Relaxed structures: P4/mbm Hf3Ge2(110) on Fm-3m NaBr(110)

2 cells of Hf3Ge2(110) on 3 of NaBr(110), with [001] along [1-1-2]; the film is strained by +1.8% and −2.1% in the plane and +0.3% along its normal. The learned potential PET-MAD placed the film on the substrate, for up to three pairs of terminations. DFT then relaxed up to 6 Å on each side of the interface, with the rest of the substrate held and the rest of the film rigid, and the same atoms of each slab alone.

The interface (27 Br, 24 Ge, 36 Hf and 27 Na atoms), relaxed in r2SCAN+rVV10:
114
Lattice="4.165 5.8901 0 -8.3299 5.8901 0 0 0 46.08" pbc="T T F"
Br -4.158 2.943 6.741
Br 0.007 2.943 6.741
Br -4.158 8.834 6.741
Na -4.169 5.89 6.97
Na -0.004 5.89 6.97
Na 4.161 5.89 6.97
Na -2.075 2.946 8.773
Na -6.24 8.836 8.773
Na -2.075 8.836 8.773
Br -6.249 5.889 8.902
Br -2.084 5.889 8.902
Br 2.081 5.889 8.902
Br -4.164 2.944 10.934
Br 0.001 2.944 10.934
Br -4.164 8.834 10.934
Na -4.168 5.889 10.985
Na -0.003 5.889 10.985
Na 4.162 5.889 10.985
Na -2.083 2.945 13.038
Na 2.082 2.945 13.038
Br -6.247 5.89 13.038
Br -2.083 5.89 13.038
Br 2.083 5.89 13.038
Na -2.083 8.835 13.038
Na 0 0 15.12
Br -4.165 2.945 15.12
Br 0 2.945 15.12
Na -4.165 5.89 15.12
Na 0 5.89 15.12
Br -4.165 8.835 15.12
Na -2.083 2.945 17.203
Na 2.082 2.945 17.203
Br -6.247 5.89 17.203
Br -2.083 5.89 17.203
Br 2.083 5.89 17.203
Na -2.083 8.835 17.203
Br -4.111 2.928 19.282
Na -4.209 5.879 19.268
Br -4.275 8.836 19.271
Br 0.066 2.949 19.38
Na -8.304 5.902 19.357
Na 0.101 5.875 19.385
Na -2.152 8.771 21.016
Br -2.148 5.944 21.202
Na -2.027 2.959 21.35
Br 2.24 5.941 21.447
Br -6.178 5.731 21.469
Na 2.107 2.993 21.562
Na -3.356 6.664 23.771
Na -4.031 11.627 23.791
Na -5.338 3.828 23.997
Br -2.364 3.759 24.183
Br -0.279 6.836 24.218
Br 1.28 3.335 24.373
Ge -3.506 9.018 25.484
Ge -5.544 6.134 25.571
Hf 1.709 7.527 26.041
Hf -0.364 4.683 26.064
Hf 0.658 1.646 26.67
Hf 2.772 4.655 26.673
Hf -3.495 4.688 26.753
Hf -1.449 7.572 26.754
Hf -4.511 7.574 27.615
Hf -2.435 10.503 27.589
Ge -1.407 3.153 27.935
Ge 0.67 6.113 27.982
Hf 1.045 3.628 29.219
Hf 3.11 6.596 29.228
Ge -6.685 6.88 29.243
Ge -4.596 9.842 29.241
Ge -4.478 5.332 29.264
Hf -1.772 5.624 29.256
Ge -2.394 8.277 29.265
Hf 0.3 8.583 29.264
Ge -1.405 3.163 30.587
Ge 0.673 6.102 30.594
Hf -4.536 7.58 30.95
Hf -2.453 10.525 30.95
Hf 0.668 1.69 31.785
Hf -3.496 4.641 31.785
Hf 2.75 4.635 31.785
Hf -1.413 7.586 31.785
Hf -0.374 4.638 32.62
Hf 1.708 7.583 32.62
Ge -5.577 6.109 32.97
Ge -3.494 9.054 32.97
Ge -0.311 2.385 34.297
Ge -2.519 3.947 34.301
Ge 1.771 5.33 34.297
Hf -3.144 6.599 34.299
Ge -0.436 6.892 34.301
Hf -5.931 8.565 34.296
Hf -1.062 9.544 34.299
Hf -3.849 11.51 34.296
Ge -5.579 6.109 35.652
Ge -3.496 9.054 35.652
Hf -0.374 4.637 36.018
Hf 1.709 7.582 36.018
Hf 0.663 1.694 36.782
Hf -3.494 4.635 36.787
Hf 2.746 4.639 36.782
Hf -1.412 7.58 36.787
Hf -4.542 7.583 37.733
Hf -2.46 10.528 37.733
Ge -1.416 3.161 38.163
Ge 0.667 6.106 38.163
Hf 1.148 3.559 39.11
Hf -1.897 5.714 39.113
Hf 3.231 6.504 39.11
Hf 0.186 8.659 39.113
Ge -4.511 5.351 39.364
Ge -6.653 6.866 39.362
Ge -2.429 8.296 39.364
Ge -4.571 9.811 39.362

The strained slab of P4/mbm Hf3Ge2(110) alone (24 Ge and 36 Hf atoms), relaxed in r2SCAN+rVV10:
60
Lattice="4.165 5.8901 0 -8.3299 5.8901 0 0 0 26.88" pbc="T T F"
Ge -5.568 6.095 6.495
Ge -3.485 9.038 6.495
Hf -0.369 4.623 6.955
Hf 1.726 7.564 6.953
Hf 0.749 1.789 7.675
Hf -3.557 4.507 7.674
Hf 2.678 4.516 7.675
Hf -1.319 7.672 7.674
Hf -4.501 7.548 8.562
Hf -2.471 10.529 8.562
Ge -1.404 3.148 8.917
Ge 0.679 6.094 8.915
Hf 1.041 3.629 10.224
Ge -4.463 5.305 10.223
Hf -1.78 5.624 10.207
Hf 3.138 6.563 10.207
Ge -6.674 6.882 10.224
Ge -2.373 8.259 10.223
Hf 0.317 8.558 10.225
Ge -4.598 9.817 10.224
Ge -1.404 3.149 11.552
Ge 0.678 6.094 11.552
Hf -4.526 7.564 11.916
Hf -2.443 10.509 11.916
Hf 0.678 1.674 12.751
Hf -3.486 4.625 12.751
Hf 2.76 4.619 12.751
Hf -1.403 7.57 12.751
Hf -0.364 4.622 13.586
Hf 1.718 7.567 13.586
Ge -5.567 6.094 13.935
Ge -3.484 9.039 13.935
Ge -0.301 2.369 15.263
Ge -2.509 3.931 15.267
Ge 1.781 5.314 15.263
Hf -3.134 6.584 15.265
Ge -0.426 6.876 15.267
Hf -5.921 8.549 15.262
Hf -1.052 9.529 15.265
Hf -3.839 11.494 15.262
Ge -5.569 6.094 16.618
Ge -3.486 9.039 16.618
Hf -0.363 4.621 16.984
Hf 1.719 7.566 16.984
Hf 0.673 1.678 17.748
Hf 2.756 4.623 17.748
Hf -3.484 4.62 17.753
Hf -1.402 7.565 17.753
Hf -4.532 7.567 18.698
Hf -2.45 10.512 18.698
Ge -1.406 3.145 19.128
Ge 0.677 6.09 19.128
Hf 1.159 3.543 20.076
Hf -1.887 5.698 20.079
Hf 3.241 6.488 20.076
Hf 0.196 8.643 20.079
Ge -4.501 5.335 20.33
Ge -6.643 6.851 20.328
Ge -2.418 8.28 20.33
Ge -4.561 9.796 20.328

The interface (27 Br, 24 Ge, 36 Hf and 27 Na atoms), relaxed in r2SCAN+rVV10:
114
Lattice="4.165 5.8901 0 -8.3299 5.8901 0 0 0 48" pbc="T T F"
Br -4.158 2.943 7.362
Br 0.007 2.943 7.362
Br -4.158 8.834 7.362
Na -4.169 5.89 7.591
Na -0.004 5.89 7.591
Na 4.161 5.89 7.591
Na -2.075 2.946 9.394
Na -6.24 8.836 9.394
Na -2.075 8.836 9.394
Br -6.249 5.889 9.523
Br -2.084 5.889 9.523
Br 2.081 5.889 9.523
Br -4.164 2.944 11.555
Br 0.001 2.944 11.555
Na -4.168 5.889 11.606
Na -0.003 5.889 11.606
Na 4.162 5.889 11.606
Br -4.164 8.834 11.555
Na -2.083 2.945 13.659
Na 2.082 2.945 13.659
Br -6.247 5.89 13.659
Br -2.083 5.89 13.659
Br 2.083 5.89 13.659
Na -2.083 8.835 13.659
Na 0 0 15.741
Br -4.165 2.945 15.741
Br 0 2.945 15.741
Na -4.165 5.89 15.741
Na 0 5.89 15.741
Br -4.165 8.835 15.741
Na -2.083 2.945 17.824
Na 2.082 2.945 17.824
Br -6.247 5.89 17.824
Br -2.083 5.89 17.824
Br 2.083 5.89 17.824
Na -2.083 8.835 17.824
Br -4.163 2.945 19.827
Br 0.026 2.942 19.935
Na -8.325 5.89 19.921
Na -4.161 5.866 19.911
Na 0.003 5.914 19.911
Br -4.181 8.837 19.935
Na -2.027 2.923 21.939
Na -2.125 8.856 21.944
Br 2.066 5.845 22.045
Br -6.213 5.935 22.048
Br -2.076 5.889 21.995
Na -6.237 8.835 22.035
Br -4.155 2.938 23.666
Na -8.321 5.895 24.01
Na -4.029 5.672 24.113
Na -0.114 6.094 24.109
Br 0.097 2.773 24.213
Br -4.236 9.016 24.219
Ge -3.046 2.165 26.86
Ge -5.233 3.732 26.859
Ge -0.977 5.15 26.891
Ge -3.136 6.638 26.889
Hf -0.433 2.548 26.957
Hf -3.682 9.239 26.957
Hf 1.632 5.494 27.158
Hf -5.745 6.294 27.158
Ge -8.304 5.894 28.05
Ge -6.222 8.839 28.057
Hf -3.102 4.407 28.51
Hf -1.012 7.38 28.51
Hf -6.225 4.408 29.449
Hf -4.125 7.361 29.45
Hf -2.053 1.488 29.45
Hf 0.012 4.426 29.451
Hf -7.254 7.36 30.206
Hf -5.19 10.319 30.207
Ge -4.138 2.948 30.593
Ge -2.056 5.893 30.59
Ge -1.078 0.785 31.942
Hf -1.703 3.438 31.941
Ge 1.004 3.731 31.942
Ge -7.2 5.114 31.938
Hf -4.491 5.403 31.938
Hf 0.379 6.383 31.941
Ge -5.118 8.059 31.938
Hf -2.408 8.348 31.938
Ge -4.139 2.949 33.271
Ge -2.057 5.894 33.271
Hf -7.26 7.364 33.62
Hf -5.178 10.309 33.62
Hf -2.057 1.473 34.455
Hf -6.22 4.425 34.455
Hf 0.026 4.418 34.455
Hf -4.138 7.37 34.455
Hf -3.099 4.421 35.29
Hf -1.016 7.367 35.29
Ge -8.302 5.893 35.642
Ge -6.22 8.838 35.642
Ge -3.015 2.154 36.956
Hf -0.331 2.464 36.964
Ge -5.265 3.746 36.956
Ge -0.932 5.099 36.956
Hf 1.752 5.409 36.964
Hf -5.866 6.379 36.964
Ge -3.182 6.691 36.956
Hf -3.784 9.324 36.964
Ge -8.304 5.891 38.27
Ge -6.221 8.836 38.27
Hf -3.101 4.423 38.58
Hf -1.019 7.368 38.58
Hf -2.058 1.472 39.54
Hf -6.221 4.416 39.54
Hf 0.025 4.417 39.54
Hf -4.138 7.361 39.54
Hf -7.269 7.365 40.206
Hf -5.186 10.31 40.206
Ge -4.133 2.953 40.652
Ge -2.05 5.898 40.652

The strained slab of P4/mbm Hf3Ge2(110) alone (24 Ge and 36 Hf atoms), relaxed in r2SCAN+rVV10:
60
Lattice="4.165 5.8901 0 -8.3299 5.8901 0 0 0 26.88" pbc="T T F"
Ge -3.043 2.18 6.491
Ge -5.215 3.715 6.49
Ge -0.961 5.124 6.491
Ge -3.133 6.66 6.49
Hf -0.441 2.549 6.778
Hf 1.641 5.494 6.778
Hf -5.735 6.292 6.777
Hf -3.652 9.236 6.777
Ge -8.294 5.893 7.738
Ge -6.212 8.838 7.738
Hf -3.088 4.42 8.148
Hf -1.005 7.365 8.147
Hf -2.06 1.484 9.126
Hf -6.198 4.41 9.125
Hf 0.023 4.43 9.126
Hf -4.115 7.355 9.125
Hf -7.254 7.366 9.886
Hf -5.171 10.311 9.886
Ge -4.129 2.947 10.254
Ge -2.046 5.892 10.254
Ge -1.069 0.785 11.619
Hf -1.694 3.437 11.617
Ge 1.014 3.73 11.619
Ge -7.191 5.113 11.615
Hf -4.481 5.403 11.615
Hf 0.389 6.383 11.617
Ge -5.108 8.058 11.615
Hf -2.399 8.348 11.615
Ge -4.13 2.948 12.948
Ge -2.047 5.893 12.948
Hf -7.25 7.363 13.297
Hf -5.168 10.308 13.297
Hf -2.047 1.473 14.132
Hf -6.21 4.424 14.132
Hf 0.035 4.418 14.132
Hf -4.128 7.369 14.132
Hf -3.089 4.421 14.967
Hf -1.007 7.366 14.967
Ge -8.293 5.892 15.319
Ge -6.21 8.837 15.319
Ge -3.005 2.153 16.633
Hf -0.321 2.464 16.641
Ge -5.255 3.745 16.633
Ge -0.923 5.098 16.633
Hf 1.761 5.409 16.641
Hf -5.857 6.378 16.641
Ge -3.173 6.69 16.633
Hf -3.774 9.323 16.641
Ge -8.294 5.89 17.947
Ge -6.212 8.835 17.947
Hf -3.092 4.422 18.257
Hf -1.009 7.367 18.257
Hf -2.048 1.471 19.216
Hf -6.211 4.415 19.217
Hf 0.034 4.416 19.216
Hf -4.129 7.36 19.217
Hf -7.259 7.364 19.883
Hf -5.177 10.309 19.883
Ge -4.123 2.952 20.329
Ge -2.041 5.897 20.329

The interface (27 Br, 24 Ge, 36 Hf and 27 Na atoms), relaxed in r2SCAN+rVV10:
114
Lattice="4.165 5.8901 0 -8.3299 5.8901 0 0 0 48" pbc="T T F"
Br -4.158 2.943 6.924
Br 0.007 2.943 6.924
Br -4.158 8.834 6.924
Na -4.169 5.89 7.152
Na -0.004 5.89 7.152
Na 4.161 5.89 7.152
Na -2.075 2.946 8.956
Na -6.24 8.836 8.956
Na -2.075 8.836 8.956
Br -6.249 5.889 9.084
Br -2.084 5.889 9.084
Br 2.081 5.889 9.084
Br -4.164 2.944 11.117
Br 0.001 2.944 11.117
Br -4.164 8.834 11.117
Na -4.168 5.889 11.168
Na -0.003 5.889 11.168
Na 4.162 5.889 11.168
Na -2.083 2.945 13.22
Na 2.082 2.945 13.22
Br -6.247 5.89 13.22
Br -2.083 5.89 13.22
Br 2.083 5.89 13.22
Na -2.083 8.835 13.22
Na 0 0 15.303
Br -4.165 2.945 15.303
Br 0 2.945 15.303
Na -4.165 5.89 15.303
Na 0 5.89 15.303
Br -4.165 8.835 15.303
Na -2.083 2.945 17.385
Na 2.082 2.945 17.385
Br -6.247 5.89 17.385
Br -2.083 5.89 17.385
Br 2.083 5.89 17.385
Na -2.083 8.835 17.385
Br -4.153 8.808 19.449
Br 0.014 2.942 19.508
Na -8.275 5.855 19.469
Na -4.231 5.874 19.476
Na -0.023 5.908 19.451
Br -0.053 8.827 19.499
Na -2.079 2.883 21.495
Br -2.229 5.814 21.528
Br 2.173 5.839 21.468
Na -6.212 8.82 21.541
Br -6.285 5.917 21.732
Na -2.196 8.831 21.692
Na 0.007 5.58 23.207
Br 0.11 8.251 23.458
Br -4.346 9.037 23.61
Na -4.172 6.204 23.753
Na -0.041 0.053 23.934
Br -0.425 3.042 23.977
Ge -2.419 7.101 26.142
Ge -4.468 4.342 26.201
Hf -1.711 4.467 26.246
Hf 0.16 7.618 26.161
Ge 0.671 5.128 27.295
Ge -1.502 2.015 27.356
Hf -2.389 9.373 27.703
Hf -4.498 6.477 27.811
Hf -7.727 6.442 28.529
Hf -5.563 9.509 28.511
Hf -3.518 3.582 28.677
Hf -1.455 6.489 28.669
Hf -0.409 3.573 29.336
Hf 1.659 6.508 29.429
Ge -5.651 5.029 29.782
Ge -3.531 8.018 29.792
Ge -0.348 1.326 31.085
Ge -2.528 2.868 31.127
Ge 1.722 4.251 31.08
Hf -3.188 5.526 31.112
Ge -0.461 5.794 31.127
Hf -5.982 7.505 31.077
Hf -1.082 8.461 31.117
Hf -3.914 10.46 31.097
Ge -5.613 5.035 32.445
Ge -3.531 7.98 32.445
Hf -0.404 3.561 32.795
Hf 1.678 6.505 32.795
Hf -3.531 3.56 33.63
Hf -7.694 6.511 33.629
Hf -1.448 6.505 33.63
Hf -5.612 9.456 33.629
Hf -4.573 6.508 34.465
Hf -2.49 9.453 34.465
Ge -1.445 2.09 34.814
Ge 0.637 5.035 34.814
Ge -4.516 4.259 36.115
Hf -1.781 4.535 36.11
Ge -2.433 7.204 36.115
Hf 0.302 7.48 36.11
Hf 0.993 2.574 36.163
Hf 3.075 5.519 36.163
Ge -6.726 5.824 36.157
Ge -4.643 8.769 36.157
Ge -1.432 2.078 37.493
Ge 0.651 5.022 37.493
Hf -4.579 6.512 37.825
Hf -2.497 9.457 37.825
Hf -3.54 3.567 38.555
Hf -1.457 6.512 38.555
Hf -7.697 6.503 38.734
Hf -5.615 9.448 38.734
Hf -0.493 3.621 39.512
Hf 1.589 6.566 39.512
Ge -5.62 5.037 39.88
Ge -3.538 7.982 39.88
Hf -3.149 5.5 40.892
Hf -1.066 8.445 40.892
Ge -2.584 2.891 41.084
Ge -0.501 5.837 41.084

The strained slab of P4/mbm Hf3Ge2(110) alone (24 Ge and 36 Hf atoms), relaxed in r2SCAN+rVV10:
60
Lattice="4.165 5.8901 0 -8.3299 5.8901 0 0 0 28" pbc="T T F"
Ge -4.518 4.237 6.471
Ge -2.439 7.177 6.471
Hf -1.882 4.577 6.668
Hf 0.199 7.524 6.668
Ge -1.48 2.084 7.698
Ge 0.603 5.029 7.698
Hf -4.491 6.423 8.117
Hf -2.406 9.366 8.106
Hf -7.734 6.433 8.891
Hf -5.582 9.476 8.891
Hf -3.548 3.552 9.044
Hf -1.471 6.49 9.044
Hf -0.416 3.541 9.749
Hf 1.657 6.492 9.756
Ge -5.65 5.03 10.149
Ge -3.564 7.979 10.149
Ge -0.364 1.296 11.453
Ge -2.547 2.844 11.495
Ge 1.718 4.241 11.453
Hf -3.196 5.506 11.487
Ge -0.469 5.783 11.495
Hf -6 7.49 11.456
Hf -1.106 8.446 11.491
Hf -3.916 10.434 11.463
Ge -5.627 5.017 12.816
Ge -3.544 7.962 12.816
Hf -0.418 3.542 13.166
Hf 1.665 6.487 13.166
Hf -3.544 3.541 14.001
Hf -7.708 6.493 14
Hf -1.462 6.486 14.001
Hf -5.625 9.438 14
Hf -4.586 6.489 14.835
Hf -2.504 9.434 14.835
Ge -1.459 2.071 15.185
Ge 0.624 5.016 15.185
Hf 0.979 2.555 16.534
Ge -4.529 4.241 16.485
Hf -1.794 4.516 16.481
Hf 3.062 5.501 16.534
Ge -6.739 5.805 16.527
Ge -2.447 7.186 16.485
Hf 0.288 7.461 16.481
Ge -4.657 8.75 16.527
Ge -1.445 2.059 17.863
Ge 0.637 5.004 17.863
Hf -4.593 6.494 18.196
Hf -2.51 9.439 18.196
Hf -3.553 3.548 18.926
Hf -1.471 6.493 18.926
Hf -7.711 6.484 19.105
Hf -5.628 9.429 19.105
Hf -0.507 3.603 19.883
Hf 1.576 6.548 19.883
Ge -5.634 5.018 20.251
Ge -3.551 7.963 20.251
Hf -3.162 5.481 21.263
Hf -1.08 8.426 21.263
Ge -2.597 2.873 21.455
Ge -0.515 5.818 21.455
